Relaxed structures from a DFT study of the asymmetric 44.4° grain boundary (1 -11 5)/(-1 -1 1) (Σ21) in CsCl-type RuAl

They can include metastable forms and reference structures, such as a clean host or a free molecule. Learned potentials proposed many of the starting structures, and made any amorphous part.

A form of the boundary (128 Al and 128 Ru atoms), relaxed in r2SCAN:
256
Lattice="7.3069 0 0.0006 3.6535 14.7653 -0.0072 2.277 0.8217 32.2179" pbc="T T T"
Al 0 0 0
Ru 8.533 8.723 0.12
Al 6.077 2.721 0.268
Ru 7.314 11.444 0.36
Al 4.857 5.422 0.512
Ru 6.091 14.162 0.614
Al 3.658 8.129 0.75
Ru 1.205 2.111 0.883
Al 9.756 10.848 0.966
Ru 7.294 4.832 1.123
Al 8.553 13.556 1.193
Ru 6.095 7.521 1.346
Al 3.657 1.513 1.475
Ru 4.886 10.233 1.572
Al 2.418 4.237 1.714
Ru 3.673 12.966 1.832
Al 8.514 6.917 1.993
Ru 6.094 0.921 2.11
Al 7.315 9.632 2.2
Ru 4.844 3.624 2.38
Al 6.086 12.358 2.453
Ru 3.637 6.301 2.61
Al 1.21 0.295 2.724
Ru 2.43 9.024 2.815
Al 7.274 3.038 2.972
Ru 8.533 11.765 3.048
Al 6.078 5.709 3.233
Ru 7.349 14.432 3.279
Al 4.884 8.399 3.412
Ru 2.417 2.454 3.541
Al 3.677 11.155 3.61
Ru 8.51 5.098 3.872
Al 9.778 13.889 3.909
Ru 7.294 7.825 4.072
Al 4.832 1.818 4.209
Ru 6.092 10.558 4.266
Al 3.621 4.472 4.543
Ru 4.904 13.257 4.629
Al 2.388 7.161 4.678
Ru 7.277 1.279 4.87
Al 8.466 10.011 4.878
Al 2.441 0.65 5.13
Ru 6.049 3.87 5.16
Al 7.335 12.618 5.182
Ru 4.821 6.572 5.312
Ru 3.576 9.314 5.403
Al 1.251 3.317 5.652
Ru 9.808 12.052 5.707
Al 7.293 5.964 5.889
Al 6.007 8.792 6.046
Ru 8.461 14.755 6.034
Al 4.864 11.278 6.296
Ru 3.586 2.539 6.519
Al 10.894 14.275 6.502
Ru 8.369 8.185 6.7
Ru 2.327 5.316 6.877
Al 6.089 2.192 7.107
Al 4.731 4.771 7.203
Al 3.466 7.614 7.156
Ru 7.217 10.957 7.25
Al 9.674 10.134 7.417
Al 2.405 0.309 7.651
Ru 5.987 6.907 7.843
Al 9.093 12.813 7.792
Ru 1.158 2.536 8.095
Ru 4.819 9.499 8.182
Ru 4.696 12.865 8.203
Ru 4.784 0.399 8.484
Ru 8.369 6.673 8.645
Al 7.188 4.505 9.043
Al 7.263 9.054 9.017
Al 3.516 2.515 9.13
Al 7.284 0.365 9.198
Ru 3.822 6.541 9.276
Al 7.061 13.011 9.308
Al 3.512 11.094 9.54
Ru 9.705 8.762 9.844
Ru 5.994 2.479 9.869
Ru 2.381 4.633 9.857
Ru 2.33 0.393 10.067
Ru 6.001 10.943 10.084
Ru 9.582 13.143 10.151
Ru 6.154 6.73 10.271
Al 8.395 2.502 10.851
Al 4.799 4.543 10.894
Al 4.745 8.879 10.892
Al 8.438 10.943 10.957
Al 4.768 13.067 10.969
Al 4.739 0.444 11.063
Al 8.619 6.717 11.093
Ru 3.529 2.539 11.715
Ru 7.224 4.639 11.675
Ru 7.208 8.803 11.678
Ru 7.22 0.417 11.792
Ru 3.678 6.722 11.823
Ru 7.214 13.05 11.833
Ru 3.546 10.951 11.901
Al 5.989 2.532 12.582
Al 2.344 4.602 12.606
Al 9.637 8.827 12.601
Al 2.347 0.412 12.666
Al 6.016 10.932 12.681
Al 9.643 13.078 12.729
Al 6.059 6.723 12.823
Ru 8.42 2.521 13.474
Ru 4.777 4.627 13.485
Ru 4.771 8.825 13.499
Ru 8.442 10.935 13.537
Ru 4.79 13.061 13.549
Ru 4.784 0.429 13.559
Ru 8.498 6.715 13.552
Al 3.551 2.526 14.331
Al 7.217 4.612 14.333
Al 7.214 8.831 14.319
Al 7.227 0.412 14.374
Al 10.888 10.952 14.447
Al 7.232 13.057 14.41
Al 3.604 6.727 14.455
Ru 5.996 2.521 15.214
Ru 2.346 4.612 15.214
Ru 9.647 8.841 15.213
Ru 2.352 0.406 15.251
Ru 6.036 6.726 15.308
Ru 6.019 10.945 15.266
Ru 9.668 13.067 15.288
Al 8.431 2.515 16.078
Al 4.781 4.619 16.087
Al 8.475 6.728 16.134
Al 4.765 8.842 16.084
Al 8.459 10.952 16.131
Al 4.809 13.055 16.14
Al 8.447 15.168 16.102
Ru 3.572 2.504 16.93
Ru 7.204 8.845 16.91
Ru 7.221 4.625 16.952
Ru 3.593 6.729 17.005
Ru 10.894 10.959 17.004
Ru 7.244 13.05 17.004
Ru 10.888 15.165 16.967
Al 6.008 2.514 17.808
Al 2.352 4.618 17.771
Al 9.636 8.844 17.763
Al 6.013 15.158 17.844
Al 6.026 6.739 17.9
Al 6.023 10.958 17.885
Al 9.689 13.045 17.887
Ru 8.45 2.51 18.669
Ru 4.798 4.636 18.681
Ru 8.469 6.745 18.719
Ru 4.742 8.856 18.666
Ru 8.463 10.944 18.733
Ru 4.82 13.049 18.744
Ru 8.456 15.141 18.659
Al 7.181 8.847 19.395
Al 3.597 2.492 19.489
Al 7.224 4.638 19.537
Al 3.603 6.744 19.617
Al 10.896 10.969 19.612
Al 7.251 13.039 19.636
Al 10.893 15.159 19.552
Ru 9.694 4.62 20.317
Ru 6.026 2.521 20.385
Ru 9.562 8.848 20.396
Ru 6.02 15.154 20.426
Ru 6.032 6.768 20.54
Ru 6.016 10.932 20.543
Ru 9.711 13.032 20.503
Al 4.621 8.854 21.125
Al 8.472 2.504 21.249
Al 8.501 15.127 21.155
Al 4.802 4.628 21.261
Al 8.495 6.691 21.326
Al 8.441 11.028 21.324
Al 4.845 13.069 21.367
Ru 7.086 8.841 21.947
Ru 3.658 2.428 22.067
Ru 7.239 4.627 22.135
Ru 10.91 15.177 22.151
Ru 7.246 13.091 22.35
Ru 3.535 6.809 22.374
Ru 10.859 10.938 22.361
Al 9.728 4.476 22.678
Al 6.179 2.56 22.91
Ru 9.418 9.03 22.942
Al 5.956 15.206 23.02
Al 9.724 13.056 23.088
Al 5.977 6.517 23.201
Al 6.052 11.066 23.175
Ru 4.871 8.898 23.573
Ru 8.456 15.172 23.734
Ru 8.544 2.705 24.015
Ru 8.421 6.072 24.036
Ru 12.082 13.035 24.123
Al 4.147 2.758 24.426
Ru 7.253 8.664 24.375
Al 10.835 15.262 24.567
Al 3.566 5.436 24.801
Ru 6.023 4.613 24.968
Al 8.509 10.8 25.015
Al 9.774 7.957 25.063
Al 7.151 13.379 25.111
Ru 10.913 10.255 25.341
Ru 4.871 7.386 25.518
Al 2.346 1.296 25.716
Ru 9.654 13.032 25.7
Al 8.376 4.293 25.922
Ru 4.779 0.816 26.185
Al 7.233 6.778 26.172
Al 5.947 9.606 26.329
Ru 3.432 3.519 26.511
Al 11.989 12.253 26.566
Ru 9.664 6.256 26.815
Ru 8.419 8.999 26.906
Al 5.905 2.952 27.036
Ru 7.191 11.701 27.058
Al 10.799 14.92 27.088
Al 4.774 5.559 27.34
Ru 5.963 14.291 27.348
Al 10.852 8.41 27.541
Ru 8.336 2.313 27.59
Al 9.619 11.098 27.675
Ru 7.148 5.012 27.952
Al 8.408 13.753 28.009
Ru 5.946 7.745 28.147
Al 3.462 1.682 28.309
Ru 4.73 10.473 28.346
Al 9.563 4.416 28.608
Ru 10.823 13.117 28.677
Al 8.356 7.171 28.806
Ru 5.891 1.139 28.939
Al 7.162 9.862 28.985
Ru 4.707 3.805 29.17
Al 5.966 12.533 29.246
Ru 10.81 6.547 29.403
Al 12.03 15.275 29.494
Ru 9.603 9.27 29.608
Al 7.154 3.213 29.765
Ru 8.396 11.946 29.839
Al 5.925 5.939 30.019
Ru 7.146 14.65 30.108
Al 4.726 8.654 30.225
Ru 9.567 2.604 30.386
Al 10.822 11.334 30.504
Ru 8.354 5.338 30.646
Al 9.583 14.058 30.743
Ru 7.145 8.049 30.872
Al 4.687 2.015 31.025
Ru 5.946 10.739 31.095
Al 3.484 4.722 31.252
Ru 12.035 13.46 31.335
Al 9.582 7.442 31.468
Ru 7.149 1.409 31.604
Al 8.383 10.148 31.706
Ru 5.926 4.126 31.858
Al 7.163 12.85 31.95
Ru 4.707 6.848 32.099

A form of the boundary (121 Al and 121 Ru atoms), relaxed in r2SCAN:
242
Lattice="7.3069 0 0.0058 3.6535 14.7653 -0.0025 -0.1584 6.2378 30.3997" pbc="T T T"
Al 0 0 0
Ru 8.528 8.749 0.137
Al 6.08 2.713 0.221
Ru 7.318 11.458 0.393
Al 4.864 5.421 0.491
Ru 6.098 14.163 0.613
Ru 1.211 2.106 0.827
Al 3.649 8.142 0.752
Al 9.748 10.848 1.033
Ru 7.304 4.816 1.073
Ru 6.091 7.551 1.342
Al 8.528 13.546 1.263
Al 3.643 1.497 1.474
Ru 4.884 10.245 1.625
Al 2.435 4.214 1.692
Al 8.53 6.941 1.933
Ru 3.663 12.954 1.871
Ru 6.083 0.9 2.073
Al 7.327 9.666 2.223
Ru 4.855 3.608 2.316
Al 6.101 12.353 2.492
Ru 3.638 6.347 2.578
Al 4.877 15.05 2.694
Al 7.295 3.013 2.914
Ru 2.446 9.042 2.881
Al 6.077 5.751 3.137
Ru 8.541 11.74 3.147
Ru 7.306 14.444 3.348
Ru 2.408 2.398 3.538
Al 4.891 8.434 3.453
Ru 1.213 5.144 3.749
Al 3.677 11.147 3.738
Al 9.743 13.855 3.949
Ru 7.347 7.855 4.023
Al 4.845 1.772 4.15
Ru 6.135 10.55 4.349
Al 3.584 4.545 4.39
Ru 4.868 13.247 4.601
Ru 7.291 1.188 4.745
Al 2.42 7.247 4.737
Ru 6.013 3.952 4.95
Al 8.547 9.899 5.042
Ru 4.847 6.59 5.271
Al 7.261 12.669 5.254
Al 6.071 15.302 5.406
Al 1.121 3.405 5.553
Ru 3.721 9.339 5.588
Al 7.329 6.042 5.722
Ru 9.719 12.048 5.859
Al 6.152 8.66 6.031
Ru 8.53 14.696 6.092
Ru 3.515 2.716 6.174
Al 4.948 11.457 6.396
Ru 2.328 5.447 6.614
Al 5.917 2.193 6.656
Al 3.667 14.091 6.65
Al 4.628 4.737 7.082
Ru 8.428 8.141 7.102
Ru 7.43 11.001 7.198
Ru 1.001 1.597 7.301
Al 3.653 7.51 7.268
Al 2.683 10.275 7.59
Ru 7.055 4.233 7.707
Ru 5.942 13.525 7.764
Ru 6.203 6.551 7.858
Al 7.217 15.747 7.867
Al 8.511 13.1 8.186
Al 2.282 3.493 8.25
Ru 5.701 9.37 8.333
Ru 9.805 15.357 8.588
Al 1.326 5.945 8.882
Ru 4.853 2.973 8.993
Al 4.721 11.629 9.188
Al 8.221 9.513 9.256
Al 5.032 15.518 9.455
Al 4.716 7.403 9.576
Ru 7.381 2.948 9.849
Ru 3.636 5.18 9.754
Ru 3.423 9.493 9.922
Ru 7.142 11.618 9.856
Ru 3.434 13.65 10.012
Ru 7.162 7.486 10.08
Ru 7.406 15.634 10.262
Al 6.095 5.173 10.645
Al 5.928 9.536 10.936
Al 2.254 11.532 10.862
Al 5.944 13.545 10.898
Al 2.446 3.07 10.954
Al 2.349 7.385 10.985
Al 9.812 15.832 11.095
Ru 1.163 5.222 11.539
Ru 4.864 3.134 11.65
Ru 8.442 13.676 11.632
Ru 4.709 11.548 11.738
Ru 8.392 9.478 11.765
Ru 4.807 7.316 11.887
Ru 4.907 15.732 11.85
Al 3.551 5.196 12.51
Al 7.295 3.134 12.581
Al 7.275 7.315 12.647
Al 3.52 9.447 12.608
Al 7.196 11.57 12.582
Al 3.561 13.658 12.649
Al 7.304 15.797 12.777
Ru 6.004 5.204 13.362
Ru 2.391 3.123 13.475
Ru 2.382 7.321 13.504
Ru 5.983 9.44 13.482
Ru 2.335 11.556 13.478
Ru 6.016 13.648 13.468
Ru 9.726 15.787 13.557
Al 1.109 5.213 14.221
Al 4.817 3.128 14.332
Al 8.441 9.435 14.339
Al 4.792 11.554 14.339
Al 8.451 13.665 14.286
Al 4.818 7.328 14.406
Al 4.848 15.777 14.438
Ru 3.547 5.223 15.124
Ru 7.254 7.322 15.199
Ru 3.55 9.456 15.212
Ru 7.252 11.547 15.191
Ru 3.548 13.681 15.204
Ru 3.586 17.879 15.199
Ru 7.255 15.78 15.279
Al 5.954 5.226 15.965
Al 5.984 13.676 15.997
Al 2.351 7.338 16.117
Al 6.01 9.449 16.064
Al 2.361 11.568 16.064
Al 5.985 17.875 16.071
Al 9.693 15.79 16.182
Ru 1.076 5.216 16.846
Ru 4.786 7.356 16.935
Ru 8.467 9.447 16.925
Ru 4.819 11.563 16.921
Ru 8.42 13.682 16.899
Ru 8.411 17.88 16.928
Ru 4.798 15.799 17.041
Al 3.498 5.206 17.626
Al 7.241 7.345 17.754
Al 3.606 9.434 17.821
Al 7.282 11.556 17.795
Al 3.527 13.688 17.756
Al 3.507 17.87 17.822
Al 7.251 15.807 17.893
Ru 5.995 13.687 18.516
Ru 5.895 5.271 18.553
Ru 2.41 11.525 18.638
Ru 6.093 9.455 18.665
Ru 2.36 7.327 18.771
Ru 5.938 17.87 18.754
Ru 9.639 15.781 18.864
Al 0.99 5.171 19.308
Al 8.453 13.618 19.418
Al 8.356 17.934 19.449
Al 4.858 7.458 19.505
Al 8.548 9.471 19.541
Al 4.874 11.467 19.467
Al 4.707 15.831 19.758
Ru 3.396 5.369 20.141
Ru 3.64 13.517 20.323
Ru 7.368 7.353 20.391
Ru 3.66 9.385 20.547
Ru 7.379 11.51 20.481
Ru 7.166 15.824 20.649
Ru 3.421 18.055 20.554
Al 6.086 13.6 20.827
Al 5.77 5.485 20.948
Al 2.581 11.49 21.147
Al 6.081 9.375 21.215
Ru 5.949 18.031 21.41
Al 9.476 15.058 21.521
Ru 0.997 5.646 21.815
Ru 5.101 11.633 22.07
Al 2.291 7.903 22.217
Al 8.52 17.51 22.153
Al 3.585 5.256 22.536
Ru 4.599 14.452 22.545
Ru 4.86 7.478 22.639
Ru 3.747 16.77 22.696
Al 8.119 10.728 22.813
Al 7.149 13.493 23.135
Ru 9.801 19.406 23.102
Ru 3.372 10.002 23.205
Ru 2.374 12.862 23.301
Al 6.174 16.266 23.321
Al 4.885 18.81 23.747
Al 7.135 6.912 23.753
Ru 8.474 15.556 23.789
Al 5.854 9.546 24.007
Ru 7.287 18.287 24.229
Ru 2.272 6.307 24.311
Al 4.65 12.343 24.372
Ru 1.083 8.955 24.544
Al 3.473 14.961 24.681
Ru 7.081 11.664 24.815
Al 9.681 17.598 24.85
Al 4.731 5.701 24.997
Al 3.541 8.334 25.149
Ru 5.955 14.413 25.132
Al 2.255 11.104 25.361
Ru 4.789 17.051 25.453
Al 8.382 13.756 25.666
Ru 3.511 19.815 25.658
Ru 5.934 7.756 25.802
Al 7.218 16.459 26.013
Ru 4.667 10.453 26.054
Al 5.957 19.232 26.253
Ru 3.455 13.148 26.38
Al 1.059 7.148 26.454
Al 7.125 9.856 26.665
Ru 9.589 15.859 26.654
Al 5.911 12.569 26.95
Ru 8.394 18.605 26.865
Ru 3.496 6.559 27.055
Ru 2.261 9.263 27.256
Al 4.725 15.252 27.266
Ru 8.356 11.961 27.522
Al 3.507 17.99 27.489
Al 5.925 5.953 27.709
Ru 7.164 14.657 27.825
Al 4.701 8.65 27.911
Ru 5.947 17.395 28.087
Al 3.475 11.337 28.18
Ru 4.718 20.103 28.33
Ru 7.139 8.049 28.532
Al 2.272 14.062 28.47
Al 8.367 16.789 28.711
Ru 5.918 10.758 28.778
Al 7.159 19.506 28.929
Al 2.274 7.457 29.14
Ru 4.711 13.452 29.061
Ru 3.498 16.187 29.33
Al 1.054 10.155 29.37
Ru 9.591 18.897 29.576
Al 7.153 12.861 29.651
Ru 4.704 6.84 29.79
Al 5.938 15.582 29.912
Ru 3.484 9.545 30.01
Al 4.722 18.29 30.182
Ru 2.274 12.254 30.266
